Relaxed structures from a DFT study of the gas-phase abstraction TiI4 + SiCl3 → TiI3 + SiCl3I

They can include metastable forms and fragments. Learned potentials proposed many of the starting structures.

The products' complex (3 Cl, 4 I, 1 Si and 1 Ti atoms, doublet), relaxed in ωB97X-D3(BJ):
9
pbc="F F F"
Ti 0.9 -0.586 -1.732
I 1.045 1.242 0.316
I -1.54 -0.405 -2.437
I 1.91 -2.728 -0.81
I 2.554 0.839 -3.095
Cl -2.493 1.505 1.022
Si -0.86 0.533 1.668
Cl -0.443 1.052 3.569
Cl -1.073 -1.452 1.5

The reactants' complex (3 Cl, 4 I, 1 Si and 1 Ti atoms, doublet), relaxed in ωB97X-D3(BJ):
9
pbc="F F F"
Ti 0.976 -1.055 -0.04
I 1.101 -0.138 2.289
I -1.209 -2.168 -0.559
I 2.686 -2.901 -0.111
I 1.707 0.579 -1.796
Cl -1.893 1.224 -1.736
Si -0.911 0.984 0.038
Cl -0.096 2.804 0.475
Cl -2.361 0.67 1.44
